Relaxed structures from a DFT study of these cases:
- an O vacancy with added 2 F near the interface of amorphous Al2O3 on amorphous InGaZn4O7
- an O vacancy near the interface of amorphous Al2O3 on amorphous InGaZn4O7

They can include metastable forms and reference structures, such as a clean host or a free molecule. Learned potentials proposed many of the starting structures, and made any amorphous part.

A periodic cell (Al52F2Ga11In11O154Zn44, charge +2), relaxed in r2SCAN:
274
Lattice="11 0 0 0 11 0 0 0 25.5228" pbc="T T T"
O 2.186 0.314 0.034
Al 3.626 1.348 0.052
Zn 3.575 4.377 0.057
Zn 0.554 1.327 0.174
O 5.522 3.898 0.18
O 8.568 7.762 0.187
Zn 2.321 6.91 0.292
Al 10.687 4.585 0.359
Zn 10.536 7.903 0.429
Zn 5.097 8.643 0.385
Ga 6.655 0.51 0.507
O 7.009 9.738 0.592
In 7.563 5.835 0.66
O 3.212 8.817 0.781
Zn 8.617 2.331 1.402
O 3 5.597 1.454
O 6.015 7.216 1.465
O 3.959 1.879 1.713
O 10.421 1.567 1.823
O 6.878 1.383 2.113
O 7.75 4.005 2.061
O 0.847 7.615 2.11
In 7.753 8.474 2.125
O 10.842 4.484 2.158
In 5.7 3.205 2.269
Zn 4.469 6.507 2.394
Zn 1.348 5.726 2.561
O 8.689 6.627 2.596
Zn 2.351 8.875 2.581
Zn 10.701 10.903 2.75
Ga 3.038 0.961 3.033
O 9.543 9.373 2.986
O 1.669 10.668 3.043
Zn 0.311 2.783 3.163
O 4.844 4.858 3.357
Zn 10.463 7.662 3.515
In 8.914 4.825 3.636
O 3.789 7.918 3.62
O 6.969 9.664 3.654
O 4.395 0 3.833
Zn 6.33 0.644 3.84
O 2.142 2.42 3.815
O 5.542 2.48 4.383
Zn 5.261 8.989 4.35
O 1.929 5.497 4.455
Ga 8.677 10.033 4.615
O 10.155 3.361 4.715
In 3.369 3.867 4.68
O 10.306 0.189 4.787
Zn 5.703 5.753 4.865
O 0.919 8.384 4.873
O 9.916 6.333 5.045
Zn 2.607 7.333 5.078
Zn 1.08 10.333 5.071
O 7.537 5.026 5.292
O 7.717 0.484 5.375
O 6.354 7.422 5.483
Zn 4.287 0.54 5.7
In 0.339 4.839 5.723
Zn 9.426 1.584 5.91
Ga 8.118 6.872 5.9
O 8.887 8.684 5.857
O 4.627 4.632 6.121
O 5.144 9.804 6.135
O 2.441 0.181 6.186
In 6.434 3.253 6.163
O 1.766 3.516 6.58
In 10.737 7.973 6.596
O 3.31 7.791 6.84
Zn 1.468 1.596 6.939
Zn 6.676 10.846 6.914
O 5.383 1.461 7.05
Zn 5.371 8.225 7.14
O 8.182 2.468 7.163
O 0.559 6.169 7.398
Zn 2.743 9.608 7.483
O 10.669 1.458 7.57
O 0.767 9.431 7.592
O 8.744 6.869 7.723
Zn 4.673 5.118 8.045
O 6.27 4.046 8.203
Zn 2.318 6.794 8.168
O 5.718 6.795 8.296
Ga 1.898 3.763 8.436
O 6.707 9.593 8.409
Zn 4.213 1.196 8.584
Zn 9.712 2.867 8.56
Zn 0.028 10.844 8.651
Zn 6.994 2.353 8.794
O 2.504 2.062 8.859
Zn 7.286 5.619 8.858
Zn 10.227 5.72 8.906
O 2.985 5.092 8.965
O 3.87 10.284 8.955
In 8.357 8.498 9.091
O 0.331 3.97 9.363
O 8.755 4.484 9.367
O 9.478 10.138 9.675
O 2.389 7.693 9.831
O 5.684 1.423 9.926
O 8.56 2.036 10.068
Zn 5.671 10.259 10.089
O 10.421 7.124 10.235
Zn 5.53 7.409 10.164
O 1.139 10.93 10.278
F 5.033 5.551 10.404
O 7.507 7.09 10.38
In 2.831 9.562 10.708
Ga 8.54 0.365 10.816
In 2.146 1.655 10.98
Ga 1.078 7.229 11.01
Ga 8.437 3.647 11.137
Zn 3.348 5.02 11.118
Zn 0.398 4.373 11.341
O 4.763 8.723 11.258
O 7.143 10.362 11.346
Ga 5.404 2.485 11.406
Zn 10.757 9.937 11.409
O 3.679 3.139 11.476
O 6.638 3.87 11.454
Zn 8.964 6.942 11.71
O 3.505 0.255 11.801
O 9.61 4.925 11.843
O 1.724 5.742 11.997
O 1.186 8.771 12.014
O 0.707 2.641 12.123
O 9.757 0.385 12.18
O 9.428 8.656 12.613
F 4.869 5.955 12.816
O 8.474 2.598 12.899
Zn 6.639 5.182 12.898
Zn 7.777 9.616 13.03
O 5.632 1.602 13.117
Ga 10.198 1.948 13.123
Zn 4.784 7.94 13.057
Al 4.125 0.524 13.406
O 8.075 6.263 13.612
Zn 0.043 8.564 13.692
Zn 9.739 5.285 13.796
O 3.012 7.567 13.866
Al 2.058 6.075 14.042
Ga 7.133 2.318 14.136
Zn 1.567 2.705 14.142
Zn 4.335 3.261 14.103
O 6.423 8.384 14.097
O 3.186 1.669 14.248
O 2.725 4.414 14.233
O 0.261 6.659 14.219
O 4.263 9.979 14.334
O 0.234 1.222 14.394
O 10.565 3.713 14.396
O 6.236 3.979 14.409
O 7.237 10.72 14.594
O 1.256 9.623 14.828
Al 7.607 7.333 14.982
Al 2.876 8.929 14.962
Al 5.832 9.807 15.269
Al 0.382 10.988 15.555
O 7.853 1.899 15.8
O 9.096 7.803 15.84
Al 8.163 0.191 16.006
O 4.353 5.663 16.028
O 1.852 6.018 15.991
O 9.731 10.402 15.953
Al 10.776 3.762 16.124
Al 5.925 4.766 16.083
Al 0.209 6.718 16.058
O 4.564 3.231 16.174
Al 2.959 4.418 16.155
O 6.769 6.399 16.184
O 1.504 3.241 16.273
O 5.348 0.165 16.561
O 10.146 5.412 16.596
O 3.21 8.415 16.601
O 6.443 8.923 16.692
O 7.428 4.184 17.013
Al 9.752 8.955 16.986
O 0.902 0.538 17.067
Al 4.844 1.779 17.132
O 0.36 8.197 17.071
O 9.867 2.88 17.277
Al 3.517 6.496 17.411
Al 1.627 1.994 17.558
Al 7.976 2.541 17.55
Al 8.624 5.346 17.589
O 7.757 0.034 17.745
Al 6.434 7.456 17.782
Al 1.942 8.655 17.848
O 3.057 4.728 17.941
O 3.292 1.524 17.954
Al 6.108 10.252 17.995
O 6.176 2.353 18.206
O 5.042 6.534 18.425
O 7.811 6.605 18.537
O 2.438 7.197 18.637
O 9.493 9.437 18.676
O 2.226 10.049 18.842
O 1.111 2.936 18.952
O 8.79 1.916 19.125
Al 10.215 3.072 19.139
O 9.206 4.587 19.141
O 5.964 8.81 19.062
O 5.114 0.144 19.335
Al 8.956 0.151 19.262
Al 3.349 0.342 19.274
Al 2.522 4.185 19.52
Al 5.764 3.103 19.734
O 3.962 3.107 20.114
O 6.472 4.701 20.063
O 1.138 5.298 20.078
Al 5.199 5.933 20.084
O 0.735 8.412 20.148
Al 10.007 8.512 20.077
Al 8.183 5.631 20.174
O 10.686 0.261 20.272
Al 2.023 6.963 20.344
Al 1.189 10.147 20.435
O 9.318 7.012 20.476
O 3.576 5.577 20.642
Al 5.042 8.646 20.574
O 7.765 10.796 20.567
O 2.459 0.423 20.804
Al 6.122 0.348 20.886
O 10.544 3.032 20.971
O 3.309 8.343 20.981
O 5.93 2.076 21.162
O 5.86 7.161 21.192
Al 0.571 4.375 21.44
Al 10.754 1.429 21.691
O 9.539 9.195 21.663
O 5.3 9.985 21.669
Al 4.283 2.633 21.86
O 8.377 5.556 22.045
O 2.188 3.774 22.06
O 1.833 6.641 22.15
Al 9.028 7.305 22.206
Al 8.412 10.484 22.241
O 0.962 10.07 22.371
O 9.239 1.129 22.533
Al 3.292 5.342 22.52
Al 2.363 0.322 22.594
O 3.976 1.151 22.782
O 4.721 4.091 22.825
Al 2.971 8.082 22.753
O 6.839 0.326 23
O 1.077 1.613 22.963
O 10.793 4.823 22.984
O 7.632 7.951 23.014
Al 5.975 7.23 23.09
O 4.21 6.842 23.17
O 10.431 7.498 23.3
O 7.556 3.389 23.41
Al 8.962 4.585 23.355
Al 10.62 9.318 23.385
Al 5.074 10.569 23.397
O 3.262 9.855 23.507
Al 7.902 1.668 23.55
Al 0.81 6.361 23.664
Al 1.651 3.268 23.785
O 8.969 9.954 23.913
Al 6.046 4.227 24.009
O 2.296 5.104 24.113
O 5.76 8.875 24.108
O 6.531 5.894 24.226
O 1.929 7.878 24.226
Al 7.705 8.896 24.564
O 3.027 2.733 24.766
Al 2.124 9.572 25.025
O 5.054 0.414 25.099
O 0.403 3.167 25.122
O 9.078 4.74 25.142
O 0.3 9.556 25.104
O 8.027 1.482 25.277
O 0.361 6.148 25.447

A periodic cell (Al52F2Ga11In11O154Zn44), relaxed in r2SCAN:
274
Lattice="11 0 0 0 11 0 0 0 25.5228" pbc="T T T"
Al 3.618 1.35 0.043
Zn 3.562 4.394 0.05
Zn 0.546 1.329 0.188
O 5.512 3.895 0.173
O 8.556 7.748 0.169
Al 10.677 4.577 0.354
Zn 2.245 6.964 0.372
Zn 10.509 7.899 0.445
Zn 5.085 8.631 0.383
Ga 6.641 0.497 0.524
O 7.003 9.728 0.577
In 7.555 5.813 0.669
O 3.203 8.844 0.785
Zn 8.604 2.31 1.423
O 2.982 5.601 1.439
O 5.996 7.199 1.437
O 3.943 1.871 1.701
O 10.414 1.557 1.817
O 6.86 1.376 2.121
O 7.741 3.982 2.063
O 10.843 4.465 2.143
O 0.865 7.597 2.093
In 7.742 8.447 2.119
In 5.681 3.196 2.277
Zn 4.45 6.514 2.393
O 8.671 6.586 2.55
Zn 1.346 5.69 2.578
Zn 2.352 8.895 2.606
Zn 10.698 10.891 2.762
O 9.543 9.35 2.94
Ga 3.041 0.957 3.046
O 1.661 10.675 3.03
Zn 0.317 2.766 3.165
O 4.826 4.858 3.32
Zn 10.473 7.671 3.523
In 8.914 4.81 3.64
O 3.776 7.921 3.609
O 6.961 9.646 3.604
O 2.145 2.423 3.804
O 4.388 10.992 3.825
Zn 6.303 0.661 3.87
Zn 5.27 8.991 4.349
O 5.49 2.523 4.389
O 1.933 5.462 4.446
Ga 8.642 10.034 4.582
O 10.168 3.352 4.696
In 3.403 3.831 4.703
O 10.287 0.171 4.766
Zn 5.727 5.707 4.818
O 0.894 8.373 4.857
O 9.928 6.306 5.008
Zn 2.577 7.304 5.05
Zn 1.035 10.317 5.118
O 7.685 0.467 5.346
O 7.555 4.999 5.296
O 6.366 7.389 5.382
Zn 4.277 0.479 5.72
In 0.347 4.814 5.723
O 8.892 8.659 5.784
Zn 9.417 1.577 5.905
Ga 8.107 6.869 5.876
O 4.628 4.675 6.12
O 5.165 9.771 6.147
O 2.423 0.16 6.189
In 6.426 3.243 6.206
O 1.786 3.506 6.584
In 10.716 7.947 6.601
O 3.229 7.758 6.805
Zn 6.68 10.833 6.92
O 5.369 1.458 7.029
Zn 1.489 1.584 6.979
Zn 5.271 8.103 7.019
O 8.193 2.466 7.16
O 0.548 6.138 7.394
Zn 2.747 9.583 7.489
O 10.689 1.447 7.586
O 0.744 9.428 7.563
O 8.781 6.907 7.691
Zn 4.696 5.153 8.054
O 6.241 4.032 8.227
Zn 2.3 6.783 8.175
O 5.739 6.837 8.303
Ga 1.921 3.769 8.44
Zn 9.702 2.853 8.541
O 6.855 9.809 8.52
Zn 4.239 1.181 8.576
Zn 0.038 10.837 8.663
Zn 7.005 2.347 8.803
O 2.542 2.076 8.864
Zn 7.297 5.615 8.858
Zn 10.237 5.704 8.92
O 3.879 10.278 8.942
O 3.003 5.099 8.981
In 8.358 8.523 9.072
O 0.362 3.959 9.379
O 8.777 4.47 9.359
O 9.531 10.113 9.738
O 2.403 7.705 9.825
O 5.681 1.427 9.943
O 8.577 2.028 10.087
Zn 5.562 7.47 10.131
Zn 5.72 10.299 10.114
O 10.462 7.106 10.241
O 1.185 10.944 10.266
O 7.537 7.12 10.381
F 5.044 5.619 10.461
In 2.861 9.579 10.699
Ga 8.562 0.353 10.837
In 2.166 1.667 10.975
Ga 1.109 7.238 11.021
Ga 8.46 3.656 11.121
Zn 3.361 5.031 11.107
Zn 0.413 4.382 11.343
O 4.781 8.74 11.271
Ga 5.421 2.496 11.409
Zn 10.794 9.946 11.406
O 7.147 10.422 11.437
O 3.697 3.157 11.506
O 6.659 3.876 11.458
Zn 8.991 6.963 11.699
O 3.524 0.273 11.809
O 9.625 4.937 11.844
O 1.747 5.749 12.015
O 1.219 8.777 12.023
O 0.733 2.651 12.138
O 9.794 0.39 12.197
O 9.438 8.637 12.652
O 8.497 2.618 12.916
Zn 6.654 5.193 12.888
F 4.876 5.944 12.882
Zn 4.793 7.931 13.049
O 5.646 1.624 13.136
Ga 10.215 1.951 13.121
Zn 7.804 9.604 13.056
Al 4.141 0.542 13.413
O 8.079 6.258 13.632
Zn 0.063 8.573 13.687
Zn 9.754 5.307 13.789
O 3.023 7.579 13.879
Ga 7.15 2.345 14.138
Zn 1.58 2.721 14.143
Zn 4.342 3.274 14.088
Al 2.081 6.085 14.056
O 6.414 8.366 14.123
O 0.287 6.67 14.243
O 3.195 1.675 14.261
O 2.739 4.425 14.257
O 4.271 9.994 14.336
O 0.225 1.26 14.433
O 10.589 3.75 14.405
O 6.252 3.994 14.415
O 7.244 10.694 14.623
O 1.262 9.644 14.827
Al 7.616 7.327 14.991
Al 2.883 8.951 14.957
Al 5.83 9.793 15.274
Al 0.393 0.007 15.565
O 7.848 1.895 15.81
O 9.087 7.825 15.861
Al 8.168 0.189 16.016
O 4.374 5.675 16.035
O 1.881 6.032 16.024
O 9.744 10.421 15.975
Al 10.786 3.777 16.128
Al 5.929 4.772 16.081
Al 0.235 6.717 16.074
O 4.581 3.23 16.175
Al 2.993 4.413 16.172
O 6.837 6.382 16.23
O 1.514 3.255 16.289
O 5.347 0.164 16.571
O 10.148 5.428 16.613
O 3.219 8.452 16.6
O 6.402 8.91 16.711
O 7.42 4.171 17.024
Al 9.768 8.967 16.989
O 0.931 0.528 17.076
Al 4.848 1.781 17.13
O 0.372 8.205 17.078
O 9.876 2.88 17.271
Al 3.516 6.476 17.417
Al 1.631 1.994 17.555
Al 7.982 2.547 17.551
Al 8.587 5.379 17.563
O 7.756 0.009 17.754
Al 6.434 7.457 17.799
Al 1.961 8.669 17.84
O 3.299 1.531 17.965
O 3.082 4.718 17.96
Al 6.098 10.246 17.998
O 6.18 2.336 18.218
O 5.037 6.553 18.443
O 7.8 6.609 18.579
O 2.442 7.207 18.636
O 9.504 9.431 18.686
O 2.235 10.041 18.867
O 1.109 2.928 18.959
O 8.799 1.906 19.116
Al 10.214 3.078 19.124
O 9.193 4.585 19.12
O 5.987 8.817 19.088
O 5.106 0.137 19.344
Al 8.955 0.141 19.259
Al 3.345 0.347 19.28
Al 2.518 4.178 19.514
Al 5.755 3.094 19.734
O 3.956 3.095 20.126
O 6.463 4.69 20.067
O 1.136 5.3 20.075
Al 5.196 5.926 20.086
Al 10.016 8.501 20.082
Al 8.188 5.627 20.167
O 0.741 8.41 20.17
O 10.687 0.257 20.281
Al 2.028 6.963 20.341
Al 1.192 10.145 20.442
O 9.35 6.991 20.486
O 3.574 5.573 20.648
Al 5.045 8.639 20.579
O 7.767 10.8 20.572
O 2.457 0.424 20.816
Al 6.119 0.339 20.882
O 10.529 3.037 20.965
O 3.316 8.334 20.992
O 5.927 2.066 21.165
O 5.858 7.152 21.199
Al 0.563 4.377 21.434
Al 10.747 1.435 21.686
O 9.532 9.188 21.661
O 5.302 9.979 21.674
Al 4.281 2.621 21.863
O 8.364 5.551 22.041
O 2.176 3.77 22.051
O 1.832 6.639 22.151
Al 9.03 7.297 22.207
Al 8.413 10.481 22.243
O 0.957 10.068 22.384
O 9.237 1.129 22.539
Al 3.283 5.333 22.518
Al 2.355 0.32 22.605
O 3.972 1.144 22.791
O 4.714 4.081 22.824
Al 2.975 8.067 22.761
O 6.84 0.316 23.006
O 1.07 1.616 22.953
O 10.78 4.822 22.976
O 7.63 7.947 23.008
Al 5.974 7.217 23.09
O 4.21 6.824 23.174
O 10.434 7.494 23.297
O 7.548 3.377 23.406
Al 8.951 4.58 23.352
Al 10.618 9.309 23.391
Al 5.072 10.558 23.4
O 3.262 9.842 23.501
Al 7.898 1.658 23.561
Al 0.816 6.355 23.67
Al 1.645 3.267 23.78
O 8.968 9.948 23.911
Al 6.038 4.218 24.009
O 2.276 5.092 24.1
O 5.751 8.862 24.102
O 6.538 5.881 24.215
O 1.934 7.866 24.236
Al 7.699 8.89 24.561
O 3.025 2.74 24.759
Al 2.118 9.569 25.018
O 5.046 0.407 25.097
O 0.394 3.162 25.11
O 9.068 4.726 25.136
O 0.295 9.539 25.108
O 8.014 1.471 25.286
O 0.338 6.143 25.439
O 2.172 0.323 25.503

A periodic cell (Al52F2Ga11In11O154Zn44, charge +1, net moment 1 μB), relaxed in r2SCAN:
274
Lattice="11 0 0 0 11 0 0 0 25.5228" pbc="T T T"
O 2.182 0.316 0.021
Al 3.623 1.35 0.049
Zn 3.572 4.385 0.051
Zn 0.551 1.326 0.177
O 5.519 3.896 0.18
O 8.565 7.759 0.179
Zn 2.292 6.929 0.324
Al 10.684 4.583 0.358
Zn 10.526 7.902 0.431
Zn 5.093 8.639 0.383
Ga 6.65 0.507 0.514
O 7.01 9.737 0.587
In 7.561 5.829 0.663
O 3.209 8.825 0.785
Zn 8.615 2.324 1.412
O 2.998 5.597 1.45
O 6.01 7.211 1.451
O 3.956 1.878 1.709
O 10.42 1.563 1.822
O 6.871 1.383 2.119
O 7.747 3.994 2.067
O 0.859 7.606 2.104
In 7.753 8.464 2.121
O 10.847 4.479 2.154
In 5.693 3.204 2.276
Zn 4.467 6.51 2.39
Zn 1.354 5.713 2.571
O 8.681 6.609 2.572
Zn 2.355 8.88 2.594
Zn 10.703 10.899 2.759
Ga 3.042 0.958 3.036
O 9.549 9.361 2.971
O 1.67 10.668 3.041
Zn 0.315 2.778 3.163
O 4.853 4.868 3.35
Zn 10.477 7.668 3.52
In 8.915 4.824 3.638
O 3.792 7.916 3.618
O 6.97 9.641 3.64
Zn 6.325 0.643 3.846
O 2.146 2.422 3.808
O 4.396 10.992 3.825
O 5.493 2.496 4.398
Zn 5.262 8.995 4.353
O 1.944 5.488 4.454
Ga 8.668 10.034 4.604
O 10.163 3.365 4.707
In 3.394 3.851 4.683
O 10.305 0.18 4.778
Zn 5.706 5.759 4.864
O 0.93 8.378 4.87
O 9.924 6.328 5.028
Zn 2.617 7.325 5.081
Zn 1.071 10.331 5.09
O 7.542 5.028 5.292
O 7.705 0.475 5.362
O 6.358 7.424 5.49
Zn 4.296 0.55 5.694
In 0.35 4.838 5.718
O 8.896 8.677 5.835
Zn 9.426 1.59 5.902
Ga 8.12 6.874 5.901
O 4.627 4.654 6.123
O 5.139 9.809 6.137
O 2.449 0.19 6.18
In 6.433 3.258 6.175
O 1.773 3.517 6.579
In 10.738 7.974 6.596
O 3.317 7.789 6.839
Zn 1.473 1.597 6.947
Zn 6.681 10.851 6.913
O 5.386 1.466 7.052
Zn 5.378 8.232 7.142
O 8.18 2.477 7.16
O 0.562 6.17 7.389
Zn 2.76 9.614 7.474
O 10.677 1.46 7.573
O 0.774 9.447 7.565
O 8.759 6.881 7.718
Zn 4.666 5.132 8.046
O 6.255 4.053 8.215
Zn 2.317 6.798 8.165
O 5.724 6.803 8.3
Ga 1.897 3.767 8.435
O 6.717 9.589 8.403
Zn 9.703 2.866 8.547
Zn 4.219 1.198 8.586
Zn 0.039 10.849 8.651
Zn 6.998 2.359 8.795
O 2.514 2.072 8.859
Zn 7.276 5.617 8.875
Zn 10.222 5.72 8.902
O 2.979 5.099 8.968
O 3.881 10.285 8.952
In 8.365 8.5 9.102
O 0.326 3.975 9.355
O 8.75 4.484 9.362
O 9.486 10.145 9.671
O 2.38 7.707 9.819
O 5.691 1.422 9.929
O 8.565 2.039 10.074
Zn 5.674 10.263 10.087
O 10.419 7.132 10.222
Zn 5.533 7.422 10.165
O 1.157 10.94 10.268
F 5.027 5.565 10.407
O 7.508 7.085 10.379
In 2.832 9.568 10.705
Ga 8.545 0.365 10.819
In 2.152 1.659 10.982
Ga 1.076 7.237 11.005
Ga 8.441 3.652 11.135
Zn 3.347 5.024 11.124
Zn 0.398 4.377 11.335
O 4.759 8.722 11.264
O 7.152 10.348 11.338
Ga 5.41 2.488 11.406
Zn 10.764 9.947 11.403
O 3.685 3.144 11.474
O 6.64 3.877 11.45
Zn 8.968 6.945 11.714
O 3.521 0.261 11.792
O 9.612 4.934 11.838
O 1.72 5.746 11.987
O 1.189 8.774 12.011
O 0.706 2.645 12.116
O 9.757 0.389 12.186
O 9.419 8.647 12.616
F 4.862 5.95 12.817
O 8.478 2.612 12.902
Zn 6.637 5.187 12.896
Zn 7.777 9.606 13.032
O 5.646 1.601 13.114
Ga 10.199 1.951 13.12
Zn 4.777 7.934 13.062
Al 4.135 0.53 13.401
O 8.072 6.258 13.619
Zn 0.037 8.567 13.682
Zn 9.742 5.292 13.794
O 3.006 7.572 13.868
Ga 7.134 2.334 14.136
Zn 1.568 2.712 14.146
Zn 4.33 3.269 14.103
Al 2.059 6.082 14.064
O 6.413 8.368 14.107
O 3.188 1.673 14.232
O 2.724 4.421 14.237
O 0.262 6.664 14.222
O 4.262 9.984 14.327
O 0.229 1.232 14.397
O 10.567 3.723 14.397
O 6.234 3.986 14.407
O 7.234 10.701 14.6
O 1.247 9.628 14.817
Al 7.611 7.328 14.989
Al 2.868 8.941 14.955
Al 5.824 9.796 15.27
Al 0.382 10.996 15.553
O 7.842 1.893 15.799
O 9.101 7.815 15.842
Al 8.158 0.186 16.005
O 4.356 5.673 16.023
O 1.849 6.023 16
O 9.731 10.413 15.959
Al 10.774 3.768 16.124
Al 5.917 4.771 16.083
Al 0.204 6.721 16.061
O 4.569 3.227 16.172
Al 2.973 4.418 16.166
O 6.817 6.384 16.213
O 1.504 3.246 16.275
O 5.344 0.161 16.562
O 10.132 5.417 16.595
O 3.212 8.442 16.594
O 6.425 8.914 16.698
O 7.412 4.169 17.018
Al 9.761 8.964 16.985
O 0.922 0.526 17.059
Al 4.843 1.778 17.131
O 0.364 8.2 17.075
O 9.865 2.873 17.268
Al 3.522 6.475 17.422
Al 1.624 1.988 17.549
Al 7.973 2.539 17.55
Al 8.588 5.362 17.568
O 7.753 0.022 17.746
Al 6.436 7.455 17.792
Al 1.953 8.662 17.84
O 3.069 4.721 17.949
O 3.292 1.527 17.959
Al 6.1 10.248 17.994
O 6.173 2.338 18.215
O 5.045 6.54 18.435
O 7.805 6.607 18.564
O 2.444 7.204 18.635
O 9.496 9.433 18.68
O 1.104 2.927 18.948
O 2.229 10.041 18.859
O 8.792 1.909 19.121
Al 10.211 3.074 19.127
O 9.195 4.584 19.122
O 5.976 8.814 19.074
O 5.104 0.136 19.337
Al 8.954 0.145 19.259
Al 3.342 0.344 19.274
Al 2.513 4.176 19.505
Al 5.754 3.098 19.734
O 3.953 3.102 20.121
O 6.467 4.693 20.068
O 1.139 5.296 20.077
Al 5.199 5.929 20.087
Al 10.012 8.504 20.078
Al 8.189 5.628 20.168
O 0.738 8.408 20.162
O 10.685 0.256 20.277
Al 2.029 6.961 20.341
Al 1.192 10.143 20.437
O 9.339 6.997 20.483
O 3.577 5.579 20.649
Al 5.043 8.644 20.576
O 7.764 10.798 20.569
O 2.456 0.426 20.811
Al 6.116 0.344 20.876
O 10.537 3.034 20.967
O 3.313 8.34 20.989
O 5.923 2.069 21.163
O 5.859 7.159 21.197
Al 0.569 4.374 21.437
Al 10.75 1.432 21.686
O 9.534 9.191 21.662
O 5.302 9.984 21.672
Al 4.276 2.628 21.861
O 8.371 5.553 22.044
O 2.183 3.77 22.062
O 1.833 6.639 22.152
Al 9.03 7.3 22.206
Al 8.412 10.483 22.241
O 0.961 10.067 22.378
O 9.238 1.13 22.535
Al 3.288 5.339 22.519
Al 2.358 0.32 22.598
O 3.972 1.149 22.791
O 4.717 4.085 22.828
Al 2.973 8.075 22.757
O 6.841 0.321 23.01
O 1.071 1.612 22.962
O 10.789 4.821 22.982
O 7.632 7.948 23.014
Al 5.975 7.225 23.09
O 4.211 6.835 23.176
O 10.432 7.496 23.301
O 7.554 3.383 23.411
Al 8.959 4.582 23.354
Al 10.62 9.315 23.386
Al 5.075 10.567 23.398
O 3.263 9.85 23.508
Al 7.901 1.663 23.556
Al 0.813 6.358 23.666
Al 1.646 3.267 23.785
O 8.97 9.953 23.911
Al 6.043 4.223 24.009
O 2.288 5.1 24.111
O 5.758 8.871 24.107
O 6.534 5.888 24.224
O 1.931 7.874 24.232
Al 7.704 8.896 24.562
O 3.022 2.736 24.767
Al 2.123 9.57 25.023
O 5.051 0.412 25.101
O 0.398 3.165 25.12
O 9.075 4.735 25.141
O 0.299 9.551 25.106
O 8.024 1.479 25.283
O 0.353 6.147 25.445
